Relaxed structures: OsTlO3

Films of OsTlO3 were cut with (11-20) or (10-11) faces. Each has the bulk's composition, and bare surfaces. Indices refer to the conventional cell of the ordered crystal (R-3). The in-plane lattice was held at the bulk's, and all atoms relaxed.

The (11-20) surface of OsTlO3 (R-3), 10.7 Å film, relaxed in r2SCAN:
40
Lattice="9.207 -0.1406 0 -2.9016 6.9151 0 0 0 23.0775" pbc="T T F"
O 2.073 1.913 6.392
O 4.582 4.555 6.384
O -1.994 6.071 7.233
Tl 4.662 1.968 7.255
Tl 1.732 4.653 7.327
O 8.377 0.622 7.43
Os 1.07 1.058 7.541
Os 5.33 5.621 7.543
O 0.794 2.714 8.7
O 3.666 5.792 8.696
O 1.987 0.65 9.122
O 5.802 4.748 9.129
O 3.681 2.897 9.415
Tl 7.402 1.498 10.072
Tl -0.996 5.185 10.102
Os 1.996 2.354 10.195
Os 4.095 4.618 10.194
O 2.249 4.228 10.751
O 0.443 1.853 11.292
O 4.474 6.199 11.304
O 2.71 1.534 11.786
O 4.984 3.963 11.774
O -1.998 6.075 12.327
Os 1.157 1.033 12.883
Os 5.364 5.544 12.884
Tl 4.958 1.749 13.005
Tl 1.247 5.118 12.975
O 8.678 0.35 13.663
O 3.657 5.414 13.949
O 1.166 2.737 13.955
O 2.359 0.674 14.377
O 5.792 4.37 14.382
Os 2.083 2.329 15.537
Os 4.129 4.541 15.535
O 3.983 2.624 15.648
Tl 7.698 1.279 15.822
O 2.245 4.231 15.845
Tl -1.481 5.649 15.751
O 1.08 1.474 16.686
O 4.876 5.607 16.694

The (11-20) surface of OsTlO3 (R-3), 10.7 Å film, relaxed in PBEsol:
40
Lattice="9.0664 -0.0156 0 -2.7654 6.7854 0 0 0 23.0775" pbc="T T F"
O 2.085 1.926 6.413
O 4.579 4.525 6.402
Tl 4.628 1.967 7.24
O -1.85 5.938 7.235
Tl 1.798 4.603 7.318
O 8.241 0.739 7.384
Os 1.068 1.049 7.547
Os 5.339 5.613 7.546
O 0.795 2.703 8.703
O 3.681 5.79 8.694
O 2 0.658 9.128
O 5.794 4.727 9.136
O 3.687 2.889 9.425
Tl 7.281 1.608 10.041
Tl -0.865 5.065 10.102
Os 2 2.347 10.195
Os 4.1 4.613 10.193
O 2.253 4.222 10.741
O 0.449 1.848 11.28
O 4.477 6.189 11.291
O 2.702 1.537 11.797
O 4.974 3.965 11.787
O -1.868 5.949 12.336
Os 1.15 1.038 12.882
Os 5.352 5.542 12.885
Tl 4.936 1.762 13.036
Tl 1.25 5.105 12.976
O 8.53 0.48 13.652
O 1.151 2.727 13.949
O 3.657 5.427 13.942
O 2.355 0.682 14.374
O 5.771 4.365 14.383
Os 2.083 2.336 15.531
Os 4.112 4.541 15.532
O 3.976 2.63 15.693
Tl 7.589 1.402 15.838
O 2.235 4.232 15.842
Tl -1.413 5.567 15.76
O 1.066 1.459 16.665
O 4.872 5.63 16.675

The (10-11) surface of OsTlO3 (R-3), 9.0 Å film, relaxed in r2SCAN:
20
Lattice="5.3433 0 0 -2.6717 7.007 0 0 0 21.5549" pbc="T T F"
Tl 0.325 0.599 6.069
O 2.63 1.155 6.909
O -1.362 6.003 7.904
Os 2.934 0.057 8.247
O 1.366 5.565 8.206
O 4.74 1.089 8.385
Os 2.717 6.505 9.325
Tl -0.089 3.535 9.423
O 1.84 0.403 9.738
O 3.24 5.002 10.463
O 2.103 6.853 11.092
O 0.832 4.445 11.817
Tl 2.76 1.312 12.132
Os 2.627 5.35 12.23
O 3.275 3.759 13.17
Os -0.262 4.79 13.308
O -1.366 6.29 13.348
O 1.362 5.852 13.651
O 0.042 3.693 14.646
Tl 2.347 4.248 15.486

The (10-11) surface of OsTlO3 (R-3), 9.0 Å film, relaxed in PBEsol:
20
Lattice="5.3396 0 0 -2.6698 6.8235 0 0 0 21.5549" pbc="T T F"
Tl 0.324 0.473 6.042
O 2.632 1.039 6.819
O -1.357 5.746 7.909
O 1.371 5.321 8.217
Os 0.262 6.819 8.206
O 4.725 1.035 8.316
Os 2.716 6.3 9.307
Tl -0.092 3.382 9.481
O 1.83 0.402 9.674
O 3.243 4.844 10.493
O 2.097 6.7 11.062
O 0.84 4.319 11.881
Tl 2.762 1.339 12.074
Os 2.623 5.244 12.248
O 3.284 3.685 13.239
Os -0.262 4.725 13.348
O -1.371 6.223 13.338
O 1.357 5.798 13.646
O 0.038 3.682 14.736
Tl 2.346 4.247 15.513
